Relaxed structures from a DFT study of these cases:
- the reaction Hf(PMe3)* + PMe3(g) → Hf(PMe3)2* at a top Hf atom (originally bonded to 6 F) on amorphous HfF4
- the reaction Hf(PMe3)2* + 4 F* → Hf vacancy + HfF4(PMe3)2(g) at a top Hf atom (originally bonded to 6 F) on amorphous HfF4
- the reaction Hf* + 4 F* → Hf vacancy + HfF4(g) at a top Hf atom (originally bonded to 6 F) on amorphous HfF4
- the reaction Hf* + 4 F* + 2 PMe3(g) → Hf vacancy + HfF4(PMe3)2(g) at a top Hf atom (originally bonded to 6 F) on amorphous HfF4
- a top Hf atom (originally bonded to 6 F) carrying 1 PMe3 on amorphous HfF4
- a top Hf atom (originally bonded to 6 F) carrying 2 PMe3 on amorphous HfF4

They can include metastable forms and reference structures, such as a clean host or a free molecule. Learned potentials proposed many of the starting structures, and made any amorphous part.

A slab (C6F84H18Hf21P2), relaxed in r2SCAN+rVV10 with the first 41 atoms held:
131
Lattice="11.8 0 0 0 11.8 0 0 0 30" pbc="T T F"
F 5.717 9.584 6
F 1.492 7.548 6.907
F 9.397 2.659 7.144
F 1.214 11.111 7.293
F 5.964 4.958 7.647
F 2.848 3.16 7.697
F 9.274 11.02 7.718
F 5.382 11.571 7.737
F 3.58 6.214 7.822
F 3.494 8.928 7.803
Hf 5.394 9.531 7.841
F 5.854 7.575 8.051
F 11.416 1.073 8.326
F 5.754 2.096 8.572
F 0.294 3.442 8.555
F 7.288 9.639 8.612
F 8.407 6.707 8.658
Hf 2.073 7.484 8.687
Hf 10.201 2.698 8.822
F 10.072 4.825 8.817
F 11.653 7.276 8.796
F 3.118 0.094 8.944
F 1.584 5.478 9.087
Hf 5.205 5.897 9.073
Hf 1.021 11.507 9.11
F 1.482 9.423 9.271
Hf 2.189 3.504 9.42
Hf 8.826 10.73 9.517
Hf 5.036 0.693 9.615
F 9.318 0.978 9.594
F 9.474 8.8 9.646
Hf 9.971 6.732 9.745
F 4.931 10.3 9.732
F 11.016 10.793 9.744
F 8.427 3.249 9.844
F 3.878 7.447 9.807
F 1.375 1.622 9.867
F 7.02 11.754 9.894
F 3.743 4.77 10.005
F 3.712 2.307 10.123
F 6.196 4.356 10.172
F 6.261 6.837 10.562
F 10.854 2.753 10.867
F 1.642 7.348 10.86
F 10.903 5.308 10.988
F 1.71 11.219 11.117
F 6.027 1.941 11.174
F 1.312 3.734 11.307
F 8.672 6.631 11.334
F 11.06 7.737 11.258
F 4.144 0.234 11.483
Hf 7.353 3.42 11.544
F 7.391 8.908 11.584
F 9.009 11.045 11.585
F 8.406 1.66 12.016
F 11.298 0.339 12.095
F 9.16 4.085 12.248
F 6.873 5.178 12.412
Hf 11.36 3.984 12.469
Hf 7.011 7.281 12.545
F 2.268 9.222 12.485
F 0.737 5.66 12.71
F 4.952 7.175 12.687
Hf 0.776 7.728 12.655
F 11.491 9.509 12.823
Hf 2.853 11.139 12.771
F 4.611 10.091 12.881
Hf 9.683 0.489 13.084
F 2.399 1.357 13.067
F 4.198 4.469 13.315
F 10.57 2.342 13.412
F 6.795 2.956 13.508
F 2.514 6.924 13.576
F 10.935 7.148 13.695
F 4.637 1.516 13.817
F 1.173 3.386 13.755
F 8.513 7.087 13.889
F 6.658 8.843 13.994
F 9.43 10.472 14.013
F 1.238 11.073 14.025
F 6.546 11.553 13.978
F 10.656 4.757 14.223
Hf 3.12 2.91 14.317
Hf 4.176 6.294 14.535
F 6.154 6.296 14.515
F 8.39 1.241 14.612
F 0.984 8.593 14.646
F 10.923 0.269 14.775
F 3.544 11.044 14.778
F 4.186 8.409 14.865
Hf 11.372 10.046 14.87
Hf 5.366 10.094 14.895
Hf 6.396 1.658 15.04
F 2.838 4.746 15.218
Hf 9.959 6.366 15.448
F 4.942 3.104 15.485
F 10.136 8.576 15.493
F 8.408 5.191 15.616
H 11.671 2.839 15.754
F 2.505 2.022 15.852
H 9.955 2.461 15.952
F 5.51 0.131 16.068
F 11.771 6.583 16.123
F 4.306 6.391 16.423
C 10.866 2.738 16.477
F 5.958 9.425 16.57
F 7.127 2.233 16.683
F 0.054 10.356 16.679
H 8.196 9.583 16.9
H 11.129 1.949 17.186
P 10.586 4.308 17.347
H 1.15 4.655 17.506
H 6.574 7.101 17.471
P 8.922 7.448 17.799
C 8.705 9.258 17.802
H 9.69 9.724 17.852
H 8.474 3.436 18.08
C 0.359 4.516 18.244
H 7.318 5.696 18.223
C 7.291 6.785 18.231
C 9.385 3.732 18.6
H 8.112 9.56 18.666
H 0.581 3.637 18.852
H 0.344 5.404 18.874
H 9.787 2.863 19.125
H 10.943 7.707 19.067
H 6.959 7.149 19.205
H 9.135 4.498 19.332
C 9.962 7.285 19.29
H 10.091 6.251 19.594
H 9.512 7.846 20.112

A slab (C6F84H18Hf21P2), relaxed in r2SCAN+rVV10 with the first 41 atoms held:
131
Lattice="11.8 0 0 0 11.8 0 0 0 30" pbc="T T F"
F 5.717 9.584 6
F 1.492 7.548 6.907
F 9.397 2.659 7.144
F 1.214 11.111 7.293
F 5.964 4.958 7.647
F 2.848 3.16 7.697
F 9.274 11.02 7.718
F 5.382 11.571 7.737
F 3.58 6.214 7.822
F 3.494 8.928 7.803
Hf 5.394 9.531 7.841
F 5.854 7.575 8.051
F 11.416 1.073 8.326
F 5.754 2.096 8.572
F 0.294 3.442 8.555
F 7.288 9.639 8.612
F 8.407 6.707 8.658
Hf 2.073 7.484 8.687
Hf 10.201 2.698 8.822
F 10.072 4.825 8.817
F 11.653 7.276 8.796
F 3.118 0.094 8.944
F 1.584 5.478 9.087
Hf 5.205 5.897 9.073
Hf 1.021 11.507 9.11
F 1.482 9.423 9.271
Hf 2.189 3.504 9.42
Hf 8.826 10.73 9.517
Hf 5.036 0.693 9.615
F 9.318 0.978 9.594
F 9.474 8.8 9.646
Hf 9.971 6.732 9.745
F 4.931 10.3 9.732
F 11.016 10.793 9.744
F 8.427 3.249 9.844
F 3.878 7.447 9.807
F 1.375 1.622 9.867
F 7.02 11.754 9.894
F 3.743 4.77 10.005
F 3.712 2.307 10.123
F 6.196 4.356 10.172
F 6.224 6.854 10.588
F 10.854 2.748 10.867
F 1.626 7.335 10.854
F 10.908 5.313 10.992
F 1.712 11.217 11.112
F 6.03 1.949 11.17
F 11.051 7.743 11.246
F 1.305 3.745 11.3
F 8.68 6.63 11.333
F 4.154 0.217 11.483
F 7.418 8.943 11.496
Hf 7.35 3.432 11.56
F 9.007 11.049 11.586
F 8.402 1.668 12.022
F 11.295 0.334 12.103
F 9.161 4.091 12.242
Hf 11.359 3.973 12.471
F 6.886 5.2 12.454
Hf 7.054 7.328 12.483
F 2.248 9.211 12.464
F 0.724 5.648 12.746
Hf 0.762 7.708 12.655
F 11.481 9.498 12.822
Hf 2.859 11.111 12.766
F 4.613 10.044 12.865
F 5.115 7.027 12.96
Hf 9.677 0.486 13.089
F 2.38 1.317 13.055
F 10.555 2.336 13.413
F 4.042 4.435 13.371
F 6.776 2.955 13.513
F 2.535 6.928 13.507
F 1.155 3.353 13.748
F 10.869 7.135 13.656
F 4.63 1.489 13.798
F 8.407 7.01 13.928
F 6.697 8.84 13.944
F 6.544 11.547 13.948
F 9.425 10.463 14.018
F 1.248 11.035 14.035
F 10.645 4.736 14.223
Hf 3.091 2.843 14.337
F 8.385 1.229 14.612
F 0.966 8.553 14.632
Hf 4.012 6.254 14.747
F 10.927 0.256 14.772
F 3.567 11.029 14.76
F 4.228 8.409 14.896
Hf 11.371 10.031 14.866
Hf 5.39 10.074 14.878
Hf 6.383 1.642 15.037
F 5.842 5.87 15.11
F 2.787 4.624 15.358
F 4.894 3.014 15.525
Hf 9.98 6.342 15.461
F 10.138 8.549 15.486
F 8.447 5.156 15.662
F 2.446 1.916 15.844
H 11.706 2.849 15.753
H 9.986 2.482 15.94
F 0.024 6.526 16.041
F 5.524 0.096 16.06
C 10.898 2.745 16.471
F 6.083 9.41 16.518
F 3.612 6.647 16.556
F 7.124 2.215 16.676
F 0.058 10.328 16.674
H 8.263 9.577 16.967
H 11.152 1.947 17.172
P 10.623 4.306 17.36
H 1.18 4.691 17.539
H 6.637 7.126 17.491
P 8.985 7.427 17.834
C 8.788 9.239 17.855
H 9.778 9.695 17.892
H 8.504 3.425 18.058
H 7.351 5.69 18.212
C 7.341 6.778 18.247
C 0.391 4.5 18.267
C 9.408 3.717 18.593
H 8.215 9.538 18.735
H 0.628 3.596 18.832
H 0.357 5.354 18.943
H 9.805 2.843 19.114
H 10.999 7.651 19.123
H 7.012 7.126 19.229
H 9.147 4.474 19.33
C 10.01 7.24 19.333
H 10.123 6.202 19.632
H 9.559 7.801 20.154

A slab (C6F84H18Hf21P2), relaxed in r2SCAN+rVV10 with the first 41 atoms held:
131
Lattice="11.8 0 0 0 11.8 0 0 0 30" pbc="T T F"
F 5.717 9.584 6
F 1.492 7.548 6.907
F 9.397 2.659 7.144
F 1.214 11.111 7.293
F 5.964 4.958 7.647
F 2.848 3.16 7.697
F 9.274 11.02 7.718
F 5.382 11.571 7.737
F 3.58 6.214 7.822
F 3.494 8.928 7.803
Hf 5.394 9.531 7.841
F 5.854 7.575 8.051
F 11.416 1.073 8.326
F 5.754 2.096 8.572
F 0.294 3.442 8.555
F 7.288 9.639 8.612
F 8.407 6.707 8.658
Hf 2.073 7.484 8.687
Hf 10.201 2.698 8.822
F 10.072 4.825 8.817
F 11.653 7.276 8.796
F 3.118 0.094 8.944
F 1.584 5.478 9.087
Hf 5.205 5.897 9.073
Hf 1.021 11.507 9.11
F 1.482 9.423 9.271
Hf 2.189 3.504 9.42
Hf 8.826 10.73 9.517
Hf 5.036 0.693 9.615
F 9.318 0.978 9.594
F 9.474 8.8 9.646
Hf 9.971 6.732 9.745
F 4.931 10.3 9.732
F 11.016 10.793 9.744
F 8.427 3.249 9.844
F 3.878 7.447 9.807
F 1.375 1.622 9.867
F 7.02 11.754 9.894
F 3.743 4.77 10.005
F 3.712 2.307 10.123
F 6.196 4.356 10.172
F 6.263 6.837 10.56
F 10.854 2.752 10.868
F 1.642 7.348 10.86
F 10.903 5.308 10.988
F 1.709 11.219 11.117
F 6.027 1.941 11.174
F 1.311 3.734 11.306
F 8.672 6.632 11.334
F 11.061 7.736 11.258
F 4.142 0.234 11.482
Hf 7.353 3.42 11.544
F 7.391 8.91 11.582
F 9.008 11.045 11.586
F 8.405 1.66 12.016
F 11.296 0.337 12.097
F 9.16 4.086 12.247
F 6.873 5.179 12.41
Hf 11.36 3.984 12.469
Hf 7.012 7.283 12.543
F 2.266 9.223 12.486
F 0.739 5.658 12.71
F 4.954 7.174 12.685
Hf 0.775 7.726 12.656
F 11.489 9.506 12.824
Hf 2.852 11.139 12.772
F 4.61 10.093 12.881
Hf 9.681 0.489 13.085
F 2.397 1.356 13.07
F 4.196 4.469 13.313
F 10.57 2.341 13.412
F 6.794 2.956 13.507
F 2.515 6.924 13.574
F 10.934 7.143 13.695
F 4.635 1.515 13.818
F 1.172 3.388 13.758
F 8.513 7.092 13.887
F 6.656 8.845 13.995
F 9.429 10.472 14.016
F 1.235 11.073 14.025
F 6.546 11.553 13.98
F 10.656 4.754 14.225
Hf 3.119 2.911 14.318
Hf 4.178 6.293 14.533
F 6.155 6.294 14.511
F 8.387 1.244 14.613
F 0.982 8.59 14.647
F 10.92 0.271 14.777
F 3.539 11.04 14.779
F 4.186 8.408 14.864
Hf 11.372 10.046 14.871
Hf 5.363 10.094 14.895
Hf 6.394 1.658 15.038
F 2.839 4.748 15.218
Hf 9.956 6.363 15.447
F 4.944 3.109 15.481
F 10.142 8.572 15.494
F 8.405 5.184 15.598
H 11.669 2.853 15.772
F 2.509 2.024 15.854
H 9.953 2.466 15.945
F 5.503 0.134 16.066
F 11.77 6.565 16.12
F 4.319 6.389 16.42
C 10.856 2.743 16.485
F 5.954 9.429 16.573
F 7.12 2.228 16.686
F 0.055 10.358 16.679
H 8.212 9.586 16.873
H 11.112 1.95 17.191
P 10.558 4.306 17.361
H 6.559 7.095 17.412
H 1.116 4.675 17.571
P 8.899 7.448 17.791
C 8.697 9.259 17.788
H 9.683 9.718 17.858
H 8.433 3.433 18.064
H 7.284 5.705 18.209
C 7.257 6.794 18.194
C 0.313 4.51 18.29
C 9.339 3.723 18.594
H 8.086 9.568 18.638
H 0.532 3.62 18.882
H 0.27 5.381 18.942
H 9.735 2.85 19.118
H 10.889 7.708 19.112
H 6.902 7.178 19.152
H 9.084 4.484 19.329
C 9.905 7.278 19.306
H 10.033 6.241 19.603
H 9.431 7.826 20.122
